Crystal record: Cs4ZnCd3As4 (I-42m)

Cs4ZnCd3As4 was modelled from CsCdAs (P4/nmm; itself a constructed crystal) by replacing 25% of the Cd by Zn in an ordered pattern.

The geometry is from PBEsol (VASP, 450 eV cutoff) under symmetry constraints. Values from the hybrid HSE06 (VASP) and the machine-learned potential PET-OMAD-S follow a separate relaxation.

Computing times, on virtual CPUs of a shared Intel Xeon server
Method | k-points | One run
PBEsol (VASP) | 4×4×4 | 2.7 min on 1 CPU
M06-2X (VASP) | 2×2×2 | 7.2 min on 2 CPUs
HSE06 (VASP) | 3×3×3 | 6.4 min on 16 CPUs
PET-OMAD-S | n/a | under 1 s on 1 CPU
One run is the wall time to compute the 12-atom cell from scratch, at fixed geometry with those k-points, plus any analysis of its bands, orbitals and charges, which differs between methods. Semilocal runs correct the energies, forces and stresses of HSE06 (VASP) for a coarse k-mesh, and a single run's time leaves them out.

The HSE06 k-mesh is coarse, which can put its gap about 0.1 eV off.

Property | Method and value
Band gap (eV) | PBEsol gives 0.04, HSE06 gives 0.74
Formation energy (eV/atom) | PBEsol gives −0.412, HSE06 gives −0.481, PET-OMAD-S gives −0.424
Volume per atom (Å³) | PBEsol gives 29.89, HSE06 gives 31.61, PET-OMAD-S gives 29.74
Bulk modulus (GPa) | PBEsol gives 21, PET-OMAD-S gives 21
Shear modulus (GPa) | PBEsol gives 14, PET-OMAD-S gives 14

The PBEsol gap is so narrow that the bands may be crossed or inverted. M06-2X typically makes a semiconductor's gap 2.3 eV too wide. The hybrid M06-2X in the program VASP disagrees on the band gap, giving 3.00 eV.

At 0 K, PBEsol finds no imaginary vibration at the zone centre. Its PBEsol energy of mixing from CsCdAs and CsZnAs in the P4/nmm structure is +9 meV/atom.

The crystal is tetragonal (I-42m). Its primitive cell in POSCAR format:
Cs4ZnCd3As4
1.0
-4.5501 4.5501 0
-4.5501 -4.5501 0
4.5501 0 8.6618
As Zn Cd Cs
4 1 3 4
Direct
0.1501 0.1501 0.8217
0.6716 0.6716 0.8217
0.3284 0.8499 0.1783
0.8499 0.3284 0.1783
0 0 0
0.5 0.5 0
0 0.5 0
0.5 0 0
0.92 0.92 0.3477
0.4276 0.4276 0.3477
0.5724 0.08 0.6523
0.08 0.5724 0.6523